Relaxed surfaces of Y3Sc5O12 (Ia-3d)

Miller indices refer to the conventional cell with roughly a = 12.7 Å. A slab's termination, or an adsorbate's site, needn't be the most stable one. Unless it was free, the lattice is the bulk crystal's, which may come from another functional.

A (100) slab with ScY5O12 beyond the crystal's formula (O192Sc76Y50), relaxed in r2SCAN:
318
Lattice="18.0669 0 0 0 18.0669 0 0 0 28.0752" pbc="T T F"
O 17.458 5.29 7.658
O 14.159 8.26 7.658
O 8.359 14.212 7.83
O 5.192 17.405 7.83
Y 6.775 6.775 7.898
Y 15.809 6.775 7.867
Y 6.775 15.809 7.87
O 8.433 5.239 8.112
O 5.117 8.311 8.112
O 17.087 1.478 8.455
O 5.588 3.114 8.547
Sc 17.112 3.5 8.511
Sc 14.505 10.05 8.511
O 7.962 10.436 8.547
O 14.53 12.072 8.455
O 12.026 5.548 8.589
O 1.524 8.003 8.589
O 2.912 14.744 8.637
O 10.638 16.873 8.637
Sc 5.505 1.123 8.699
O 15.186 3.481 8.698
O 16.431 10.069 8.698
Sc 8.045 12.427 8.699
O 2.189 0.598 8.944
O 7.429 1.104 8.895
O 6.121 12.446 8.895
O 11.361 12.952 8.944
O 2.358 3.828 9.046
O 11.192 9.723 9.046
O 17.266 14.423 9.047
O 14.351 17.194 9.047
O 9.874 2.059 9.067
Sc 10.14 5.564 9.146
Sc 3.41 7.986 9.146
O 3.676 11.491 9.067
Sc 9.196 0.171 9.223
Sc 4.354 13.379 9.223
Y 15.007 1.17 9.333
O 12.905 2.236 9.331
Y 7.923 3.275 9.27
Sc 13.439 4.253 9.288
Sc 4.258 4.457 9.321
Y 0.987 5.829 9.346
Y 12.563 7.721 9.346
Sc 9.293 9.094 9.321
Sc 0.111 9.297 9.288
Y 5.627 10.276 9.27
O 0.645 11.314 9.331
Y 16.61 12.38 9.333
Y 10.069 14.795 9.337
Y 3.481 16.822 9.337
Sc 0.253 0.175 9.401
Sc 13.298 13.375 9.401
O 5.99 5.642 9.45
O 14.513 6.191 9.49
O 17.104 7.36 9.49
O 7.56 7.908 9.45
Sc 1.096 14.621 9.487
O 5.502 15.235 9.465
O 8.048 16.382 9.465
Sc 12.455 16.996 9.487
O 3.256 6.199 9.983
O 10.294 7.351 9.983
O 12.364 15.13 10.134
O 1.186 16.487 10.134
O 17.799 4.166 10.241
O 13.818 9.384 10.241
O 4.499 0.707 10.4
O 9.051 12.843 10.4
O 14.998 13.917 10.451
O 16.619 17.7 10.451
Y 2.494 2.117 10.575
O 9.876 4.273 10.591
O 3.674 9.277 10.591
Y 11.057 11.433 10.575
Sc 15.809 15.809 10.615
Y 11.252 2.243 10.831
Y 2.299 11.307 10.831
Sc 6.775 6.775 10.877
Sc 15.809 6.775 10.891
Sc 6.775 15.809 10.888
O 12.002 0.023 11.068
O 0.556 1.133 11.134
O 12.994 12.417 11.134
O 1.548 13.527 11.068
O 9.361 0.45 11.175
O 4.168 3.773 11.174
O 9.382 9.777 11.174
O 4.189 13.1 11.175
O 13.006 4.126 11.258
O 0.544 9.425 11.258
O 7.47 3.251 11.533
O 6.08 10.3 11.533
O 14.936 1.387 11.574
O 16.681 12.163 11.574
O 10.047 15.282 11.626
O 3.503 16.335 11.626
O 1.032 6.174 11.655
O 12.518 7.376 11.655
Sc 16.875 0.995 12.101
Sc 14.742 12.555 12.101
O 17.13 15.297 12.115
O 14.487 16.32 12.115
O 16.011 5.346 12.205
O 8.147 6.326 12.167
O 5.403 7.224 12.167
O 15.606 8.204 12.205
O 7.063 14.404 12.211
O 6.488 17.213 12.211
Sc 5.671 3.378 12.349
Sc 17.957 4.454 12.26
Sc 13.66 9.096 12.26
Sc 7.879 10.172 12.349
Sc 3.248 14.491 12.302
Sc 10.302 17.126 12.302
Y 3.278 5.621 12.428
Y 10.272 7.93 12.428
Sc 9.005 13.613 12.394
Sc 4.545 18.004 12.394
O 1.865 3.714 12.53
Sc 9.084 4.496 12.48
Sc 12.475 5.595 12.47
Sc 1.075 7.955 12.47
Sc 4.466 9.054 12.48
O 11.685 9.837 12.53
Y 12.402 14.712 12.473
Y 1.148 16.905 12.473
Sc 13.494 0.013 12.564
O 2.694 0.781 12.627
O 10.857 12.769 12.627
Sc 0.056 13.537 12.564
Y 7.928 1.125 12.683
Y 5.622 12.426 12.683
Y 14.619 3.307 12.764
Y 16.998 10.244 12.764
O 9.867 2.6 12.909
O 3.683 10.95 12.909
O 12.725 1.941 12.971
O 0.825 11.609 12.971
O 16.854 2.824 13.061
O 14.763 10.726 13.061
O 5.695 1.598 13.16
O 10.661 5.659 13.244
O 2.89 7.891 13.244
O 7.855 11.952 13.16
O 1.58 14.741 13.361
O 11.97 16.876 13.361
O 14.272 13.842 13.534
O 17.345 17.775 13.534
O 5.271 4.815 13.611
O 8.279 8.735 13.611
O 4.703 14.254 13.688
O 8.848 17.363 13.688
Sc 2.249 2.278 13.835
O 13.808 5.23 13.838
O 17.809 8.321 13.838
Sc 11.301 11.272 13.835
Y 6.775 6.775 14.038
Y 15.809 6.775 14.038
Y 6.775 15.809 14.038
Y 15.809 15.809 14.038
Sc 11.301 2.278 14.24
O 17.809 5.23 14.237
O 13.808 8.321 14.237
Sc 2.249 11.272 14.24
O 8.848 14.254 14.388
O 4.703 17.363 14.388
O 8.279 4.815 14.464
O 5.271 8.735 14.464
O 17.345 13.842 14.542
O 14.272 17.775 14.542
O 11.97 14.741 14.715
O 1.58 16.876 14.715
O 2.89 5.659 14.832
O 10.661 7.891 14.832
O 7.855 1.598 14.915
O 5.695 11.952 14.915
O 14.763 2.824 15.014
O 16.854 10.726 15.014
O 0.825 1.941 15.105
O 12.725 11.609 15.105
O 3.683 2.6 15.166
O 9.867 10.95 15.166
Y 16.998 3.307 15.311
Y 14.619 10.244 15.311
O 10.857 0.781 15.448
Y 5.622 1.125 15.392
Y 7.928 12.426 15.392
O 2.694 12.769 15.448
Sc 0.056 0.013 15.512
O 11.685 3.714 15.545
O 1.865 9.837 15.545
Sc 13.494 13.537 15.512
Sc 4.466 4.496 15.595
Sc 1.075 5.595 15.605
Y 10.272 5.621 15.647
Y 3.278 7.93 15.647
Sc 12.475 7.955 15.605
Sc 9.084 9.054 15.595
Y 1.148 14.712 15.602
Y 12.402 16.905 15.602
Sc 7.879 3.378 15.726
Sc 5.671 10.172 15.726
Sc 4.545 13.613 15.681
Sc 9.005 18.004 15.681
Sc 13.66 4.454 15.815
Sc 17.957 9.096 15.815
Sc 10.302 14.491 15.773
Sc 3.248 17.126 15.773
O 15.606 5.346 15.87
O 5.403 6.326 15.908
O 8.147 7.224 15.908
O 16.011 8.204 15.87
O 6.488 14.404 15.865
O 7.063 17.213 15.865
Sc 14.742 0.995 15.974
Sc 16.875 12.555 15.974
O 14.487 15.297 15.96
O 17.13 16.32 15.96
O 12.518 6.174 16.42
O 1.032 7.376 16.42
O 3.503 15.282 16.449
O 10.047 16.335 16.449
O 16.681 1.387 16.501
O 6.08 3.251 16.543
O 7.47 10.3 16.543
O 14.936 12.163 16.501
O 0.544 4.126 16.817
O 13.006 9.425 16.817
O 4.189 0.45 16.901
O 12.994 1.133 16.941
O 9.382 3.773 16.901
O 4.168 9.777 16.901
O 0.556 12.417 16.941
O 9.361 13.1 16.901
O 1.548 0.023 17.007
O 12.002 13.527 17.007
Y 2.299 2.243 17.244
Sc 6.775 6.775 17.198
Sc 15.809 6.775 17.184
Y 11.252 11.307 17.244
Sc 6.775 15.809 17.187
Y 11.057 2.117 17.501
O 3.674 4.273 17.484
O 9.876 9.277 17.484
Y 2.494 11.433 17.501
Sc 15.809 15.809 17.46
O 16.619 13.917 17.624
O 14.998 17.7 17.624
O 9.051 0.707 17.675
O 4.499 12.843 17.675
O 13.818 4.166 17.834
O 17.799 9.384 17.834
O 1.186 15.13 17.942
O 12.364 16.487 17.942
O 10.294 6.199 18.093
O 3.256 7.351 18.093
O 7.56 5.642 18.625
O 17.104 6.191 18.585
O 14.513 7.36 18.585
O 5.99 7.908 18.625
Sc 12.455 14.621 18.588
O 8.048 15.235 18.61
O 5.502 16.382 18.61
Sc 1.096 16.996 18.588
Sc 13.298 0.175 18.675
Y 16.61 1.17 18.743
O 0.645 2.236 18.744
Y 12.563 5.829 18.73
Y 0.987 7.721 18.73
O 12.905 11.314 18.744
Y 15.007 12.38 18.743
Sc 0.253 13.375 18.675
Y 3.481 14.795 18.738
Y 10.069 16.822 18.738
Y 5.627 3.275 18.805
Sc 0.111 4.253 18.787
Sc 9.293 4.457 18.754
Sc 4.258 9.094 18.754
Sc 13.439 9.297 18.787
Y 7.923 10.276 18.805
Sc 4.354 0.171 18.853
Sc 3.41 5.564 18.929
Sc 10.14 7.986 18.929
Sc 9.196 13.379 18.853
O 3.676 2.059 19.009
O 11.192 3.828 19.03
O 2.358 9.723 19.03
O 9.874 11.491 19.009
O 14.351 14.423 19.029
O 17.266 17.194 19.029
O 11.361 0.598 19.131
O 2.189 12.952 19.131
O 6.121 1.104 19.181
O 7.429 12.446 19.181
Sc 8.045 1.123 19.376
O 16.431 3.481 19.377
O 15.186 10.069 19.377
Sc 5.505 12.427 19.376
O 10.638 14.744 19.438
O 2.912 16.873 19.438
O 7.962 3.114 19.528
O 1.524 5.548 19.486
O 12.026 8.003 19.486
O 5.588 10.436 19.528
O 14.53 1.478 19.62
Sc 14.505 3.5 19.565
Sc 17.112 10.05 19.565
O 17.087 12.072 19.62
O 5.117 5.239 19.964
O 8.433 8.311 19.964
Y 6.775 6.775 20.178
Y 15.809 6.775 20.209
O 5.192 14.212 20.245
Y 6.775 15.809 20.205
O 8.359 17.405 20.245
O 14.159 5.29 20.417
O 17.458 8.26 20.417

A (100) slab with ScY5O12 beyond the crystal's formula (O192Sc76Y50, net moment 6 μB), relaxed in r2SCAN:
318
Lattice="18.0669 0 0 0 18.0669 0 0 0 28.0752" pbc="T T F"
O 17.362 5.211 7.681
O 14.255 8.339 7.681
Y 15.809 6.775 7.826
O 8.333 14.197 7.836
O 5.217 17.42 7.836
Y 6.775 6.775 7.888
Y 6.775 15.809 7.873
O 8.446 5.253 8.124
O 5.104 8.297 8.124
O 17.079 1.449 8.436
O 14.538 12.101 8.436
O 5.635 3.115 8.558
Sc 16.995 3.466 8.587
O 12.01 5.637 8.586
O 1.54 7.913 8.586
Sc 14.622 10.084 8.587
O 7.915 10.435 8.558
O 2.912 14.771 8.629
O 10.638 16.846 8.629
Sc 5.555 1.126 8.715
Sc 7.995 12.424 8.715
O 2.201 0.607 8.935
O 7.484 1.116 8.892
O 15.068 3.309 8.901
O 16.549 10.242 8.901
O 6.066 12.434 8.892
O 11.349 12.944 8.935
O 2.393 3.823 9.033
O 11.157 9.727 9.033
O 9.961 2.044 9.06
O 3.589 11.506 9.06
O 17.275 14.539 9.05
O 14.342 17.078 9.05
Sc 9.24 0.174 9.223
O 12.722 2.283 9.168
Sc 10.129 5.614 9.175
Sc 3.421 7.937 9.175
O 0.828 11.267 9.168
Sc 4.311 13.376 9.223
Y 7.983 3.269 9.272
Sc 4.295 4.436 9.327
Sc 13.407 4.352 9.303
Y 1.003 5.738 9.342
Y 12.547 7.813 9.342
Sc 9.255 9.114 9.327
Sc 0.143 9.198 9.303
Y 5.567 10.282 9.272
Y 10.031 14.787 9.338
Y 3.519 16.83 9.338
Sc 0.26 0.182 9.418
Y 15.093 0.993 9.357
O 5.977 5.661 9.441
O 14.536 6.157 9.445
O 17.081 7.393 9.445
O 7.573 7.889 9.441
Y 16.524 12.557 9.357
Sc 13.291 13.368 9.418
Sc 1.102 14.68 9.493
O 5.501 15.229 9.469
O 8.049 16.388 9.469
Sc 12.449 16.937 9.493
O 3.258 6.162 10.035
O 10.292 7.388 10.035
O 12.307 15.087 10.164
O 1.243 16.53 10.164
O 17.795 4.138 10.252
O 13.822 9.412 10.252
O 4.527 0.708 10.402
O 9.023 12.842 10.402
O 14.988 13.913 10.448
O 16.629 17.704 10.448
Y 2.507 2.115 10.57
O 9.865 4.278 10.586
O 3.685 9.272 10.586
Y 11.043 11.435 10.57
Sc 15.809 15.809 10.593
Y 11.186 2.234 10.907
Sc 6.775 6.775 10.87
Sc 15.809 6.775 10.878
Y 2.364 11.316 10.907
Sc 6.775 15.809 10.89
O 12.034 0.039 11.035
O 1.517 13.511 11.035
O 0.554 1.181 11.125
O 12.996 12.369 11.125
O 9.393 0.479 11.188
O 4.183 3.753 11.178
O 12.973 4.1 11.234
O 0.577 9.45 11.234
O 9.367 9.798 11.178
O 4.158 13.071 11.188
O 7.484 3.242 11.535
O 6.066 10.308 11.535
O 14.927 1.371 11.576
O 0.992 6.184 11.631
O 12.558 7.366 11.631
O 16.69 12.179 11.576
O 9.995 15.292 11.625
O 3.555 16.325 11.625
Sc 16.882 0.997 12.102
Sc 14.735 12.553 12.102
O 17.141 15.305 12.118
O 14.476 16.312 12.118
O 16.002 5.354 12.196
O 8.137 6.318 12.166
O 5.413 7.232 12.166
O 15.615 8.196 12.196
O 7.045 14.396 12.213
O 6.505 17.221 12.213
Sc 17.944 4.453 12.261
Sc 13.673 9.098 12.261
Sc 3.259 14.497 12.306
Sc 10.291 17.12 12.306
Sc 5.685 3.378 12.353
Y 3.277 5.614 12.418
Y 10.274 7.937 12.418
Sc 7.865 10.172 12.353
Sc 8.998 13.612 12.389
Sc 4.553 18.005 12.389
O 1.868 3.734 12.524
Sc 9.081 4.507 12.489
Sc 12.477 5.594 12.46
Sc 1.073 7.957 12.46
Sc 4.469 9.043 12.489
O 11.682 9.816 12.524
Y 12.413 14.725 12.487
Y 1.137 16.892 12.487
Sc 13.493 0.007 12.554
O 2.699 0.781 12.613
O 10.852 12.769 12.613
Sc 0.057 13.543 12.554
Y 7.923 1.114 12.684
Y 5.628 12.436 12.684
Y 14.617 3.293 12.753
Y 17 10.257 12.753
O 9.882 2.617 12.919
O 3.668 10.934 12.919
O 12.712 1.945 12.975
O 0.838 11.606 12.975
O 16.846 2.825 13.067
O 14.771 10.725 13.067
O 5.696 1.602 13.167
O 10.664 5.674 13.225
O 2.886 7.876 13.225
O 7.854 11.948 13.167
O 1.587 14.74 13.35
O 11.963 16.877 13.35
O 14.264 13.837 13.533
O 17.353 17.78 13.533
O 5.268 4.822 13.608
O 8.282 8.728 13.608
O 4.704 14.253 13.691
O 8.846 17.364 13.691
Sc 2.243 2.28 13.812
O 13.804 5.222 13.829
O 17.813 8.328 13.829
Sc 11.307 11.27 13.812
Y 6.775 6.775 14.038
Y 15.809 6.775 14.038
Y 6.775 15.809 14.038
Y 15.809 15.809 14.038
O 17.813 5.222 14.246
O 13.804 8.328 14.246
Sc 11.307 2.28 14.263
Sc 2.243 11.27 14.263
O 8.846 14.253 14.384
O 4.704 17.364 14.384
O 8.282 4.822 14.467
O 5.268 8.728 14.467
O 17.353 13.837 14.542
O 14.264 17.78 14.542
O 11.963 14.74 14.725
O 1.587 16.877 14.725
O 7.854 1.602 14.908
O 2.886 5.674 14.85
O 10.664 7.876 14.85
O 5.696 11.948 14.908
O 14.771 2.825 15.008
O 16.846 10.725 15.008
O 0.838 1.945 15.1
O 12.712 11.606 15.1
O 3.668 2.617 15.156
O 9.882 10.934 15.156
Y 17 3.293 15.323
Y 14.617 10.257 15.323
Y 5.628 1.114 15.391
Y 7.923 12.436 15.391
Sc 0.057 0.007 15.521
O 10.852 0.781 15.462
O 2.699 12.769 15.462
Sc 13.493 13.543 15.521
O 11.682 3.734 15.551
Sc 4.469 4.507 15.587
Sc 1.073 5.594 15.615
Sc 12.477 7.957 15.615
Sc 9.081 9.043 15.587
O 1.868 9.816 15.551
Y 1.137 14.725 15.588
Y 12.413 16.892 15.588
Sc 7.865 3.378 15.723
Y 10.274 5.614 15.657
Y 3.277 7.937 15.657
Sc 5.685 10.172 15.723
Sc 4.553 13.612 15.687
Sc 8.998 18.005 15.687
Sc 13.673 4.453 15.815
Sc 17.944 9.098 15.815
Sc 10.291 14.497 15.769
Sc 3.259 17.12 15.769
O 15.615 5.354 15.879
O 5.413 6.318 15.909
O 8.137 7.232 15.909
O 16.002 8.196 15.879
O 6.505 14.396 15.863
O 7.045 17.221 15.863
Sc 14.735 0.997 15.973
Sc 16.882 12.553 15.973
O 14.476 15.305 15.958
O 17.141 16.312 15.958
O 12.558 6.184 16.444
O 0.992 7.366 16.444
O 16.69 1.371 16.499
O 6.066 3.242 16.541
O 7.484 10.308 16.541
O 14.927 12.179 16.499
O 3.555 15.292 16.451
O 9.995 16.325 16.451
O 0.577 4.1 16.841
O 12.973 9.45 16.841
O 4.158 0.479 16.887
O 12.996 1.181 16.95
O 9.367 3.753 16.897
O 4.183 9.798 16.897
O 0.554 12.369 16.95
O 9.393 13.071 16.887
O 1.517 0.039 17.04
O 12.034 13.511 17.04
Y 2.364 2.234 17.169
Sc 6.775 6.775 17.205
Sc 15.809 6.775 17.197
Y 11.186 11.316 17.169
Sc 6.775 15.809 17.185
Y 11.043 2.115 17.505
O 3.685 4.278 17.489
O 9.865 9.272 17.489
Y 2.507 11.435 17.505
Sc 15.809 15.809 17.482
O 16.629 13.913 17.627
O 14.988 17.704 17.627
O 9.023 0.708 17.673
O 4.527 12.842 17.673
O 13.822 4.138 17.823
O 17.795 9.412 17.823
O 1.243 15.087 17.911
O 12.307 16.53 17.911
O 10.292 6.162 18.04
O 3.258 7.388 18.04
O 7.573 5.661 18.634
O 17.081 6.157 18.63
O 14.536 7.393 18.63
O 5.977 7.889 18.634
Sc 12.449 14.68 18.582
O 8.049 15.229 18.607
O 5.501 16.388 18.607
Sc 1.102 16.937 18.582
Sc 13.291 0.182 18.657
Y 16.524 0.993 18.718
Sc 9.255 4.436 18.748
Y 12.547 5.738 18.733
Y 1.003 7.813 18.733
Sc 4.295 9.114 18.748
Y 15.093 12.557 18.718
Sc 0.26 13.368 18.657
Y 3.519 14.787 18.737
Y 10.031 16.83 18.737
Y 5.567 3.269 18.804
Sc 0.143 4.352 18.772
Sc 13.407 9.198 18.772
Y 7.983 10.282 18.804
Sc 4.311 0.174 18.852
O 0.828 2.283 18.908
Sc 3.421 5.614 18.9
Sc 10.129 7.937 18.9
O 12.722 11.267 18.908
Sc 9.24 13.376 18.852
O 3.589 2.044 19.015
O 11.157 3.823 19.042
O 2.393 9.727 19.042
O 9.961 11.506 19.015
O 14.342 14.539 19.025
O 17.275 17.078 19.025
O 11.349 0.607 19.14
O 2.201 12.944 19.14
O 6.066 1.116 19.184
O 16.549 3.309 19.175
O 15.068 10.242 19.175
O 7.484 12.434 19.184
Sc 7.995 1.126 19.36
Sc 5.555 12.424 19.36
O 10.638 14.771 19.446
O 2.912 16.846 19.446
O 7.915 3.115 19.517
Sc 14.622 3.466 19.488
O 1.54 5.637 19.49
O 12.01 7.913 19.49
Sc 16.995 10.084 19.488
O 5.635 10.435 19.517
O 14.538 1.449 19.639
O 17.079 12.101 19.639
O 5.104 5.253 19.952
O 8.446 8.297 19.952
Y 6.775 6.775 20.188
Y 15.809 6.775 20.249
O 5.217 14.197 20.239
Y 6.775 15.809 20.202
O 8.333 17.42 20.239
O 14.255 5.211 20.394
O 17.362 8.339 20.394
